Relaxed crystal structures

Nb9Co4Ge (I4/mcm), relaxed in r2SCAN:
{"group": "I4/mcm", "cell": {"a": 13.106, "c": 5.078}, "sites": [["Nb", "4b", 0, 0.5, 0.25], ["Nb", "16k", 0.0691, 0.2949, 0], ["Nb", "16k", 0.0863, 0.8339, 0], ["Co", "8e", 0.25, 0.25, 0.25], ["Co", "8h", 0.1325, 0.6325, 0], ["Ge", "4a", 0, 0, 0.25]]}

Nb2Rh (P42/mnm), relaxed in r2SCAN:
{"group": "P4_2/mnm", "cell": {"a": 9.889, "c": 5.083}, "sites": [["Nb", "4f", 0.392, 0.392, 0], ["Nb", "8i", 0.1263, 0.4625, 0], ["Nb", "8j", 0.1763, 0.1763, 0.2525], ["Rh", "2a", 0, 0, 0], ["Rh", "8i", 0.071, 0.7381, 0]]}
